Relaxed structures from a DFT study of these cases:
- a Si dangling bond (backed by three Si) with added H near the interface of HfO2/SiO2 on Si(001) (model 2)
- a Si dangling bond (backed by three Si) near the interface of HfO2/SiO2 on Si(001) (model 2)

They can include metastable forms and reference structures, such as a clean host or a free molecule. Learned potentials proposed many of the starting structures, and made any amorphous part.

A periodic cell (H4Hf33O130Si122, charge -2), relaxed in r2SCAN:
289
Lattice="10.8885 0 0 0 10.8885 0 -0.2638 -0.329 39.0348" pbc="T T T"
O 7.942 7.978 0.191
O 2.742 8.052 0.246
O 2.66 2.567 0.343
Si 1.649 6.884 0.619
Si 9.016 9.162 0.58
Si 7.351 1.618 0.665
Si 6.835 6.874 0.701
Si 1.573 1.418 0.76
Si 8.966 3.424 0.752
Si 3.741 3.698 0.819
Si 3.838 9.174 0.763
Si 10.772 8.011 1.753
Si 5.46 2.51 1.874
Si 8.018 5.229 1.929
Si 10.769 2.518 1.98
Si 2.615 5.301 2.084
Si 5.362 8.021 2.101
Si 2.665 10.716 2.056
Si 8.09 10.747 2.059
Si 9.457 6.627 3.221
Si 4.09 1.192 3.332
Si 6.686 3.906 3.345
Si 1.212 9.328 3.283
Si 9.514 1.136 3.413
Si 1.204 3.929 3.365
Si 4.016 6.62 3.427
Si 6.697 9.421 3.421
Si 2.662 2.565 4.644
Si 8.113 7.99 4.64
Si 8.092 2.543 4.668
Si 5.358 5.242 4.743
Si 10.757 5.301 4.694
Si 2.596 8.001 4.672
Si 10.838 10.665 4.744
Si 5.345 10.742 4.777
Si 1.326 1.185 6.033
Si 1.261 6.64 6.048
Si 6.745 6.636 6.033
Si 6.74 1.216 6.077
Si 3.982 3.9 6.084
Si 9.42 3.914 6.052
Si 3.954 9.35 6.066
Si 9.443 9.325 6.073
Si 10.825 2.547 7.363
Si 5.376 2.562 7.424
Si 2.621 5.283 7.404
Si 8.075 5.277 7.406
Si 5.348 7.979 7.376
Si 10.807 7.978 7.42
Si 2.633 10.719 7.426
Si 8.081 10.712 7.403
Si 9.457 1.198 8.741
Si 6.713 9.33 8.745
Si 4.018 1.184 8.758
Si 1.271 3.91 8.755
Si 6.73 3.934 8.794
Si 3.989 6.639 8.775
Si 9.438 6.623 8.768
Si 1.27 9.347 8.781
Si 2.665 2.563 10.074
Si 8.143 2.587 10.114
Si 5.347 5.282 10.134
Si 10.782 5.254 10.107
Si 2.642 8.01 10.141
Si 8.076 7.981 10.104
Si 5.362 10.693 10.086
Si 10.756 10.685 10.101
Si 1.267 1.187 11.357
Si 6.765 1.172 11.378
Si 4.009 3.894 11.486
Si 1.226 6.63 11.453
Si 6.73 6.639 11.493
Si 9.394 9.334 11.506
Si 4.019 9.377 11.506
Si 9.473 3.942 11.56
Si 5.443 2.491 12.741
Si 2.586 10.774 12.748
Si 0.025 2.523 12.791
Si 2.598 5.27 12.768
Si 10.736 7.946 12.844
Si 8.035 10.742 12.82
Si 8.049 5.291 12.911
Si 5.42 8.038 12.853
Si 9.495 1.182 14.096
Si 3.97 1.252 14.082
Si 4.001 6.625 14.073
Si 1.258 9.359 14.083
Si 1.383 3.848 14.218
Si 6.728 3.804 14.224
Si 9.346 6.687 14.349
Si 6.667 9.484 14.308
Si 4.959 4.897 15.294
Si 2.815 8.172 15.341
Si 3.393 3.122 15.401
Si 10.54 4.92 15.363
Si 10.646 10.536 15.42
Si 8.383 2.658 15.515
Si 4.875 10.537 15.525
Si 8.286 8.464 15.671
O 9.431 3.848 15.919
O 3.871 9.294 15.917
O 9.526 9.478 16.033
H 0.408 0.289 16.6
O 2.11 7.46 16.638
O 0.425 5.344 16.726
H 5.274 5.257 16.71
O 8.053 1.888 16.932
O 5.059 0.39 16.993
O 3.792 2.713 16.991
O 7.566 8.318 17.176
Si 1.19 6.484 17.505
Si 4.651 1.686 17.888
O 0.038 7.385 18.204
Si 7.606 1.461 18.422
O 7.577 10.711 18.523
O 6.085 2.064 18.604
O 2.115 5.652 18.562
Si 7.584 9.097 18.595
O 3.887 7.457 19.123
O 3.602 1.501 19.156
O 8.893 8.601 19.435
O 4.191 9.975 19.45
O 8.641 2.041 19.549
O 6.343 8.526 19.518
Si 10.356 7.913 19.597
Si 3.057 6.205 19.73
Si 4.776 8.552 19.911
Si 3.644 0.353 20.255
O 4.156 5.179 20.288
O 0.576 8.791 20.32
O 10.474 3.815 20.589
O 9.978 6.601 20.553
Si 9.642 2.409 20.8
O 6.766 5.821 20.783
O 2.016 6.589 20.948
O 2.227 -0.095 20.963
O 10.723 1.16 20.998
Si 5.406 5.133 21.31
O 4.569 0.709 21.525
O 4.291 8.379 21.474
O 5.567 3.582 21.697
Hf 8.264 6.74 21.674
O 6.986 10.49 21.713
Hf 0.249 5.272 21.823
Hf 1.947 8.536 21.754
Si 1.012 0.57 21.927
O 8.78 2.471 22.188
O 9.133 8.656 22.209
Si 5.71 0.249 22.526
O 6.857 7.998 22.674
Si 7.749 9.398 22.656
O 0.683 10.05 22.713
O 9.187 5.481 22.804
O 5.082 5.781 22.824
O 1.647 1.63 22.924
O 0.57 7.397 23.002
O -0.003 3.769 23.095
O 2.05 5.054 23.152
O 6.116 1.519 23.462
Hf 5.412 3.525 23.634
Hf 4.937 7.734 23.636
O 2.936 8.229 23.561
O 5.441 10.021 23.712
Hf 9.117 3.355 23.925
O 8.257 10.149 24.002
Hf 1.629 3.23 24.136
Hf 10.345 8.915 24.055
O 3.687 2.784 24.319
O 7.202 4.014 24.288
Hf 1.95 6.599 24.493
O 8.927 7.79 25.022
Hf 6.724 0.363 25.218
O -0.113 2.444 25.221
O 3.81 6.542 25.194
O 8.279 1.882 25.272
O 6.136 7.506 25.319
O 0.647 5.258 25.377
O 0.108 10.293 25.443
O 0.652 7.862 25.662
O 5.214 4.337 25.874
O 9.099 4.506 25.933
Hf 9.954 6.378 26.135
O 5.844 1.921 26.151
O 2.067 3.371 26.157
Hf 9.818 0.856 26.283
Hf 3.922 2.672 26.427
Hf 7.176 3.585 26.401
Hf 7.458 8.565 26.519
O 5.724 10.029 26.477
O 8.237 10.479 26.535
Hf 5.156 6.256 26.759
Hf 0.235 3.739 27.029
O 3.3 0.881 27.196
Hf 1.216 9.461 27.166
O 3.092 8.722 27.303
O 6.844 5.219 27.54
O 8.926 7.529 27.526
O 9.73 2.348 27.686
O 0.048 0.064 27.901
O -0.156 5.578 27.882
O 6.192 7.747 27.892
O 3.802 6.101 28.245
Hf 4.515 10.064 28.152
O 7.245 2.783 28.312
O 3.855 3.372 28.339
O 1.115 2.703 28.525
O 0.742 8.074 28.522
O 6.462 10.06 29.112
Hf 2.822 1.713 29.151
Hf 2.719 7.609 29.246
O 2.359 10.242 29.196
Hf 9.918 7.124 29.31
O 4.638 0.829 29.374
Hf 10.475 1.385 29.446
Hf 7.161 4.48 29.527
O 8.604 0.716 29.618
Hf 6.609 1.256 29.565
O 4.404 8.565 29.689
O 8.874 5.426 29.753
Hf 6.356 8.07 29.942
Hf 4.095 4.655 29.998
O 5.89 5.976 30.004
O 8.503 8.372 30.123
O 5.663 3.157 30.269
O 1.413 1.242 30.523
O 2.682 5.951 30.507
O 2.897 3.163 30.826
O 10.482 10.414 30.801
O 10.454 2.843 31.049
O -0.173 6.444 31.021
O 1.853 8.207 31.056
Hf 1.616 10.179 31.183
Hf 8.504 10.281 31.247
O 7.84 3.804 31.384
O 7.029 1.095 31.503
Hf 9.689 4.717 31.582
O 6.737 9.213 31.689
Hf 1.353 2.701 32.035
O 4.925 4.687 32.147
O 3.366 10.406 32.051
Hf 1.551 6.523 32.248
Hf 6.151 2.849 32.329
O 0.802 4.578 32.481
O 5.423 7.376 32.543
O 1.107 0.714 32.923
O 4.735 1.571 32.922
Si 4.754 5.981 33.139
Si 6.175 8.707 33.133
O 8.838 10.327 33.222
Si 4.182 0.114 33.299
O 9.001 5.392 33.287
O 3.196 6.263 33.34
O 0.593 7.602 33.594
O 5.251 9.866 33.774
O 6.583 3.335 34.181
O 7.4 8.409 34.157
Si 1.651 0.91 34.44
O 1.576 2.609 34.381
O 5.622 5.768 34.473
O 3.139 0.334 34.562
Si 8.543 9.524 34.603
Si 9.244 5.152 34.856
O 10.189 3.818 34.994
Si 0.05 7.645 35.102
Si 6.401 4.551 35.211
O 9.919 8.903 35.213
Si 0.796 3.567 35.537
O 10.043 6.367 35.523
O 0.747 0.392 35.655
O 7.878 4.995 35.693
O 1.627 4.905 35.761
O 7.893 10.373 35.833
O 1.343 7.541 36.109
O 5.483 4.261 36.499
Si 1.935 6.164 36.768
O 0.723 2.66 36.866
O 3.553 6.168 36.933
Si 0.221 1.119 37.026
O 9.51 1.066 37.087
Si 8.339 -0.04 37.321
Si 4.686 5.176 37.574
O 7.113 0.664 38.129
O 1.146 5.877 38.163
O 8.989 9.627 38.184
O 0.848 0.45 38.339
H 9.08 3.481 38.398
O 5.763 6.048 38.397
O 3.931 4.096 38.477
H 4.207 9.441 38.59

A periodic cell (H4Hf33O130Si122, charge -1, net moment 1 μB), relaxed in r2SCAN:
289
Lattice="10.8885 0 0 0 10.8885 0 -0.2638 -0.329 39.0348" pbc="T T T"
O 7.944 7.98 0.192
O 2.661 2.567 0.349
O 2.739 8.053 0.251
Si 1.646 6.883 0.614
Si 9.017 9.167 0.572
Si 7.351 1.623 0.657
Si 8.969 3.429 0.741
Si 6.837 6.875 0.692
Si 1.573 1.415 0.75
Si 3.739 3.702 0.813
Si 3.838 9.175 0.753
Si 10.771 8.013 1.748
Si 5.458 2.514 1.867
Si 8.021 5.231 1.922
Si 10.768 2.518 1.971
Si 2.613 5.301 2.083
Si 5.362 8.021 2.093
Si 2.666 10.715 2.05
Si 8.087 10.749 2.053
Si 9.457 6.628 3.216
Si 4.088 1.194 3.326
Si 6.688 3.908 3.337
Si 1.212 9.329 3.277
Si 9.513 1.137 3.405
Si 1.202 3.929 3.359
Si 4.016 6.62 3.419
Si 6.694 9.422 3.413
Si 2.659 2.564 4.644
Si 8.109 7.992 4.639
Si 8.091 2.543 4.669
Si 5.358 5.241 4.741
Si 10.755 5.301 4.691
Si 2.597 8 4.672
Si 10.836 10.666 4.74
Si 5.343 10.743 4.774
Si 1.322 1.184 6.031
Si 1.259 6.638 6.046
Si 6.742 6.635 6.031
Si 6.737 1.215 6.075
Si 3.981 3.901 6.082
Si 9.419 3.915 6.051
Si 9.441 9.326 6.071
Si 3.953 9.351 6.064
Si 10.822 2.546 7.366
Si 5.374 2.561 7.427
Si 2.618 5.282 7.407
Si 8.072 5.277 7.408
Si 5.346 7.979 7.379
Si 10.804 7.978 7.421
Si 2.63 10.718 7.428
Si 8.078 10.712 7.406
Si 9.453 1.197 8.744
Si 6.71 9.331 8.747
Si 4.014 1.183 8.759
Si 1.268 3.909 8.756
Si 6.726 3.934 8.796
Si 3.986 6.638 8.776
Si 9.436 6.622 8.77
Si 1.266 9.347 8.783
Si 2.66 2.561 10.079
Si 8.137 2.585 10.119
Si 5.344 5.282 10.138
Si 10.778 5.252 10.111
Si 2.637 8.008 10.147
Si 8.073 7.98 10.109
Si 5.359 10.693 10.091
Si 10.753 10.685 10.107
Si 1.262 1.186 11.363
Si 6.761 1.17 11.384
Si 4.006 3.894 11.488
Si 1.223 6.625 11.457
Si 6.726 6.637 11.496
Si 9.392 9.333 11.51
Si 4.016 9.376 11.51
Si 9.469 3.941 11.564
Si 5.438 2.491 12.748
Si 0.02 2.52 12.8
Si 2.594 5.268 12.777
Si 8.032 10.738 12.828
Si 2.582 10.772 12.756
Si 8.043 5.29 12.916
Si 10.733 7.943 12.852
Si 5.418 8.036 12.859
Si 9.489 1.179 14.106
Si 3.965 1.251 14.088
Si 4 6.623 14.079
Si 1.254 9.358 14.091
Si 1.372 3.848 14.227
Si 6.721 3.805 14.23
Si 6.663 9.48 14.316
Si 9.338 6.686 14.353
Si 4.954 4.897 15.305
Si 2.81 8.169 15.347
Si 3.388 3.121 15.411
Si 10.527 4.919 15.369
Si 10.644 10.536 15.432
Si 8.372 2.652 15.524
Si 4.871 10.536 15.53
Si 8.282 8.461 15.683
O 9.419 3.846 15.918
O 3.867 9.292 15.917
O 9.523 9.475 16.036
H 0.406 0.288 16.612
O 2.104 7.453 16.638
O 0.409 5.344 16.729
H 5.265 5.252 16.722
O 8.042 1.881 16.937
O 5.056 0.389 16.994
O 3.792 2.713 16.995
O 7.567 8.308 17.185
Si 1.18 6.481 17.506
Si 4.644 1.681 17.894
O 0.029 7.391 18.195
Si 7.599 1.45 18.429
O 7.574 10.699 18.525
O 6.077 2.054 18.612
O 2.102 5.639 18.556
Si 7.575 9.087 18.606
O 3.585 1.487 19.148
O 3.891 7.427 19.102
O 4.16 9.954 19.426
O 6.328 8.524 19.52
O 8.873 8.576 19.459
O 8.637 2.025 19.551
Si 10.351 7.906 19.595
Si 3.055 6.182 19.718
Si 4.757 8.537 19.892
Si 3.635 0.335 20.244
O 4.15 5.15 20.271
O 0.565 8.788 20.319
O 9.985 6.59 20.545
O 10.472 3.786 20.592
Si 9.641 2.38 20.801
O 6.761 5.804 20.759
O 2.018 6.577 20.936
O 2.228 -0.117 20.971
O 10.723 1.133 20.993
Si 5.405 5.11 21.288
O 4.579 0.696 21.494
O 4.26 8.367 21.452
Hf 8.257 6.731 21.643
O 5.578 3.562 21.683
Hf 1.956 8.518 21.732
Hf 0.237 5.25 21.817
O 6.992 10.488 21.752
Si 1.009 0.547 21.928
O 8.783 2.428 22.192
O 9.111 8.662 22.258
Si 5.685 0.232 22.532
O 6.822 7.96 22.633
Si 7.699 9.359 22.691
O 0.676 10.027 22.717
O 9.167 5.464 22.768
O 5.073 5.754 22.806
O 1.64 1.609 22.927
O 0.568 7.364 22.99
O -0.02 3.763 23.107
O 2.046 5.026 23.137
O 6.071 1.502 23.48
O 2.916 8.204 23.546
Hf 5.401 3.547 23.619
Hf 4.919 7.73 23.621
O 5.374 9.99 23.688
Hf 9.104 3.321 23.925
Hf 10.38 8.86 24.044
Hf 1.614 3.207 24.136
O 8.096 10.029 24.114
O 3.682 2.807 24.323
O 7.196 3.993 24.282
Hf 1.962 6.564 24.477
O 8.957 7.718 24.989
Hf 6.679 0.386 25.243
O -0.129 2.41 25.216
O 3.82 6.542 25.184
O 8.266 1.858 25.277
O 6.146 7.52 25.282
O 0.661 5.226 25.374
O 0.067 10.25 25.439
O 0.662 7.827 25.633
O 5.219 4.369 25.868
O 9.098 4.484 25.921
Hf 9.978 6.338 26.136
O 5.832 1.949 26.166
O 2.047 3.331 26.158
Hf 9.811 0.832 26.299
Hf 3.926 2.733 26.423
Hf 7.174 3.599 26.403
Hf 7.516 8.556 26.436
O 5.706 10.033 26.455
O 8.215 10.486 26.57
Hf 5.171 6.293 26.76
Hf 0.224 3.707 27.034
O 3.107 8.773 27.24
Hf 1.209 9.422 27.17
O 3.341 0.956 27.264
O 6.848 5.232 27.537
O 8.967 7.548 27.491
O 9.735 2.323 27.695
O 6.28 7.769 27.84
O 0.078 0.058 27.897
O -0.178 5.54 27.881
Hf 4.498 10.115 28.145
O 7.245 2.793 28.309
O 3.873 3.485 28.33
O 3.836 6.192 28.259
O 1.115 2.725 28.545
O 0.749 8.007 28.488
O 6.47 10.115 29.082
Hf 2.892 1.869 29.18
O 2.332 10.044 29.209
Hf 9.93 7.113 29.308
Hf 2.726 7.707 29.281
O 4.613 0.833 29.445
Hf 10.516 1.373 29.459
Hf 7.171 4.487 29.526
Hf 6.61 1.268 29.58
O 8.619 0.762 29.655
O 4.464 8.602 29.657
O 8.878 5.432 29.758
Hf 6.414 8.12 29.878
Hf 4.133 4.769 30.013
O 5.937 6.029 29.999
O 8.553 8.418 30.085
O 5.653 3.193 30.264
O 1.505 1.242 30.503
O 2.715 6.027 30.532
O 2.905 3.262 30.821
O 10.506 10.465 30.807
O -0.16 6.427 31.014
O 10.494 2.83 31.057
O 1.821 8.216 31.1
Hf 1.638 10.184 31.201
Hf 8.527 10.308 31.259
O 7.852 3.787 31.369
O 7.004 1.098 31.52
Hf 9.701 4.702 31.583
O 6.781 9.184 31.674
Hf 1.389 2.715 32.039
O 4.952 4.749 32.141
O 3.39 10.374 32.068
Hf 6.137 2.874 32.321
Hf 1.55 6.521 32.273
O 0.805 4.574 32.497
O 5.363 7.437 32.615
O 1.139 0.729 32.92
O 4.667 1.63 32.869
Si 6.188 8.743 33.132
Si 4.747 6.013 33.172
O 8.859 10.343 33.229
Si 4.198 0.15 33.285
O 9.006 5.372 33.286
O 3.18 6.234 33.38
O 0.576 7.598 33.604
O 5.332 9.967 33.751
O 6.562 3.329 34.18
O 7.409 8.426 34.156
Si 1.677 0.92 34.441
O 1.595 2.617 34.386
O 5.629 5.772 34.492
O 3.168 0.349 34.563
Si 8.55 9.534 34.606
Si 9.246 5.141 34.859
O 10.198 3.812 35.001
Si 0.039 7.644 35.113
Si 6.399 4.544 35.215
O 9.918 8.909 35.23
Si 0.807 3.568 35.539
O 10.031 6.365 35.529
O 0.764 0.395 35.648
O 7.882 4.97 35.694
O 1.631 4.91 35.762
O 7.897 10.389 35.831
O 1.334 7.543 36.118
O 5.481 4.253 36.505
Si 1.935 6.168 36.767
O 0.74 2.659 36.869
O 3.554 6.177 36.934
Si 0.235 1.119 37.017
O 9.524 1.071 37.089
Si 8.347 -0.03 37.315
Si 4.684 5.179 37.567
O 7.121 0.675 38.125
O 1.149 5.872 38.163
O 8.99 9.634 38.182
O 0.858 0.444 38.333
H 9.079 3.482 38.386
O 5.765 6.049 38.392
O 3.924 4.107 38.477
H 4.204 9.441 38.579

A periodic cell (H5Hf33O130Si122, charge -1), relaxed in r2SCAN:
290
Lattice="10.8885 0 0 0 10.8885 0 -0.2638 -0.329 39.0348" pbc="T T T"
O 7.933 7.978 0.164
O 2.743 8.057 0.22
O 2.644 2.573 0.326
Si 9.007 9.164 0.546
Si 7.338 1.617 0.629
Si 1.648 6.889 0.582
Si 1.563 1.417 0.738
Si 8.961 3.425 0.716
Si 6.831 6.871 0.675
Si 3.837 9.181 0.734
Si 3.728 3.707 0.779
Si 10.767 8.014 1.709
Si 5.447 2.52 1.827
Si 8.027 5.231 1.902
Si 10.756 2.52 1.961
Si 2.663 10.722 2.033
Si 8.069 10.742 2.031
Si 2.609 5.307 2.059
Si 5.359 8.025 2.074
Si 9.463 6.638 3.186
Si 1.193 9.334 3.24
Si 4.085 1.212 3.301
Si 1.193 3.939 3.339
Si 6.679 3.904 3.301
Si 9.494 1.134 3.385
Si 4.009 6.626 3.402
Si 6.68 9.422 3.406
Si 2.65 2.572 4.625
Si 2.563 8.005 4.645
Si 8.102 7.985 4.622
Si 8.073 2.543 4.659
Si 5.353 5.226 4.715
Si 10.748 5.311 4.673
Si 10.82 10.663 4.724
Si 5.325 10.746 4.759
Si 1.304 1.194 6.011
Si 9.422 3.911 6.032
Si 1.256 6.635 6.037
Si 6.777 6.577 5.988
Si 3.881 9.39 6.016
Si 6.723 1.209 6.067
Si 3.967 3.911 6.069
Si 9.425 9.327 6.061
H 6.465 9.146 6.163
Si 5.552 8.197 7.16
Si 5.368 2.571 7.415
Si 10.834 2.567 7.357
Si 2.66 5.335 7.418
Si 8.078 5.252 7.402
Si 10.802 7.985 7.412
Si 2.595 10.733 7.42
Si 8.08 10.726 7.416
Si 4.008 1.186 8.745
Si 9.462 1.217 8.733
Si 1.29 3.942 8.732
Si 4.091 6.753 8.682
Si 6.715 3.941 8.797
Si 9.429 6.627 8.76
Si 1.258 9.351 8.785
Si 6.744 9.368 8.801
Si 2.662 2.577 10.076
Si 8.134 2.595 10.123
Si 5.33 5.327 10.109
Si 10.788 5.267 10.108
Si 2.664 8 10.117
Si 8.081 7.985 10.139
Si 5.355 10.711 10.113
Si 10.755 10.702 10.112
Si 1.269 1.198 11.368
Si 6.759 1.189 11.4
Si 1.24 6.644 11.447
Si 4.022 3.92 11.472
Si 6.722 6.637 11.502
Si 9.407 9.343 11.524
Si 4.007 9.381 11.509
Si 9.472 3.955 11.56
Si 2.585 -0.104 12.773
Si 0.019 2.53 12.811
Si 5.442 2.518 12.769
Si 2.604 5.284 12.783
Si 8.033 10.749 12.845
Si 8.046 5.303 12.934
Si 5.42 8.047 12.87
Si 10.754 7.953 12.871
Si 9.49 1.192 14.122
Si 3.97 1.267 14.104
Si 4.003 6.638 14.097
Si 1.261 9.375 14.116
Si 1.368 3.868 14.233
Si 6.723 3.827 14.256
Si 6.664 9.492 14.33
Si 9.346 6.701 14.369
Si 4.954 4.914 15.333
Si 3.385 3.133 15.436
Si 10.534 4.937 15.391
Si 2.816 8.183 15.374
Si 8.374 2.668 15.545
Si 10.645 10.551 15.455
Si 4.877 10.554 15.553
Si 8.281 8.473 15.702
O 9.427 3.86 15.932
O 3.877 9.305 15.936
O 9.521 9.489 16.05
H 0.402 0.301 16.638
O 0.433 5.346 16.746
O 2.109 7.469 16.665
H 5.245 5.263 16.756
O 5.057 0.408 17.015
O 8.047 1.895 16.956
O 3.788 2.726 17.018
O 7.562 8.324 17.201
Si 1.19 6.488 17.53
Si 4.646 1.697 17.918
O 0.031 7.384 18.219
Si 7.601 1.465 18.448
O 7.565 10.715 18.541
O 6.08 2.076 18.628
O 2.118 5.65 18.576
Si 7.581 9.103 18.622
O 3.891 7.455 19.126
O 3.591 1.503 19.174
O 6.341 8.528 19.541
O 8.894 8.61 19.456
O 4.189 9.977 19.454
O 8.642 2.039 19.567
Si 10.353 7.916 19.615
Si 3.066 6.202 19.74
Si 4.771 8.553 19.918
Si 3.642 0.35 20.269
O 4.168 5.175 20.287
O 0.578 8.791 20.331
O 10.474 3.81 20.598
O 9.978 6.604 20.57
Si 9.646 2.402 20.816
O 6.78 5.81 20.789
O 2.23 -0.108 20.981
O 10.73 1.155 21.007
O 2.025 6.587 20.957
Si 5.417 5.124 21.311
O 4.572 0.713 21.529
O 4.277 8.38 21.478
O 5.576 3.574 21.701
Hf 8.267 6.731 21.691
O 6.987 10.491 21.739
Hf 0.251 5.262 21.834
Hf 1.957 8.532 21.756
Si 1.013 0.561 21.941
O 8.786 2.454 22.203
O 9.124 8.663 22.25
Si 5.7 0.246 22.542
O 6.84 7.981 22.664
Si 7.723 9.382 22.682
O 0.676 10.041 22.726
O 9.192 5.469 22.814
O 5.085 5.772 22.825
O 1.653 1.615 22.939
O 0.575 7.385 23.009
O 0.001 3.757 23.102
O 2.054 5.044 23.154
O 6.102 1.515 23.483
Hf 5.41 3.541 23.638
Hf 4.931 7.735 23.64
O 2.929 8.222 23.567
O 5.409 10.011 23.713
Hf 9.122 3.345 23.936
Hf 1.631 3.218 24.144
Hf 10.372 8.889 24.064
O 8.165 10.09 24.071
O 3.691 2.792 24.327
O 7.206 4.005 24.293
Hf 1.964 6.584 24.496
O 8.955 7.752 25.015
Hf 6.702 0.381 25.241
O -0.115 2.429 25.228
O 3.828 6.545 25.191
O 8.276 1.872 25.284
O 6.158 7.511 25.306
O 0.658 5.245 25.379
O 0.094 10.279 25.446
O 0.664 7.851 25.652
O 5.22 4.343 25.879
O 9.107 4.497 25.936
Hf 9.975 6.356 26.145
O 5.844 1.928 26.175
O 2.063 3.357 26.163
Hf 9.816 0.847 26.3
Hf 3.922 2.683 26.437
Hf 7.181 3.591 26.409
Hf 7.487 8.552 26.493
O 5.729 10.013 26.458
O 8.228 10.478 26.555
Hf 5.173 6.262 26.764
Hf 0.238 3.723 27.041
O 3.311 0.886 27.197
Hf 1.23 9.464 27.178
O 3.103 8.723 27.293
O 6.859 5.229 27.537
O 8.951 7.541 27.515
O 9.734 2.342 27.694
O 0.057 0.065 27.904
O -0.15 5.569 27.889
O 6.235 7.753 27.876
Hf 4.521 10.068 28.149
O 3.82 6.107 28.24
O 7.254 2.791 28.313
O 3.857 3.379 28.343
O 1.12 2.7 28.534
O 0.753 8.068 28.515
O 6.462 10.067 29.105
Hf 2.832 1.716 29.158
Hf 2.729 7.61 29.244
O 2.362 10.231 29.185
Hf 9.926 7.13 29.317
O 4.643 0.83 29.374
Hf 10.482 1.381 29.459
Hf 7.17 4.483 29.532
O 8.609 0.718 29.616
Hf 6.616 1.259 29.565
O 4.417 8.566 29.672
O 8.878 5.437 29.753
Hf 6.368 8.076 29.936
Hf 4.105 4.657 30.006
O 5.9 5.983 29.996
O 8.51 8.376 30.114
O 5.67 3.158 30.267
O 1.427 1.237 30.525
O 2.689 5.952 30.501
O 2.906 3.163 30.827
O 10.489 10.415 30.792
O -0.161 6.446 31.015
O 10.462 2.839 31.052
O 1.866 8.207 31.05
Hf 1.622 10.176 31.188
Hf 8.51 10.284 31.243
O 7.851 3.801 31.377
O 7.034 1.094 31.5
Hf 9.698 4.718 31.58
O 6.743 9.214 31.679
Hf 1.362 2.7 32.038
O 3.377 10.406 32.043
O 4.933 4.689 32.14
Hf 1.562 6.523 32.248
Hf 6.158 2.847 32.328
O 0.811 4.579 32.476
O 5.427 7.378 32.532
O 1.112 0.703 32.916
O 4.74 1.573 32.919
Si 4.763 5.983 33.134
Si 6.181 8.707 33.124
O 8.849 10.328 33.21
Si 4.19 0.114 33.295
O 9.004 5.397 33.277
O 3.205 6.263 33.338
O 0.594 7.613 33.577
O 5.261 9.867 33.767
O 7.41 8.405 34.141
O 6.599 3.335 34.173
Si 1.656 0.902 34.432
O 1.58 2.603 34.366
O 5.637 5.77 34.463
O 3.145 0.329 34.555
Si 8.548 9.523 34.588
Si 9.25 5.155 34.847
O 10.194 3.819 34.976
Si 0.054 7.651 35.087
Si 6.413 4.552 35.202
O 9.921 8.906 35.206
Si 0.801 3.567 35.52
O 10.053 6.369 35.51
O 0.747 0.388 35.643
O 1.635 4.905 35.733
O 7.888 4.997 35.688
O 7.887 10.378 35.806
O 1.35 7.547 36.086
O 5.487 4.257 36.483
Si 1.943 6.168 36.736
O 0.725 2.661 36.849
O 3.561 6.18 36.895
Si 0.215 1.122 37.006
O 9.504 1.074 37.063
Si 8.333 -0.033 37.291
Si 4.68 5.178 37.543
O 7.104 0.668 38.097
O 1.156 5.875 38.131
O 8.979 9.633 38.156
O 0.833 0.45 38.323
H 9.079 3.475 38.362
O 3.897 4.107 38.433
O 5.754 6.042 38.379
H 4.206 9.451 38.562
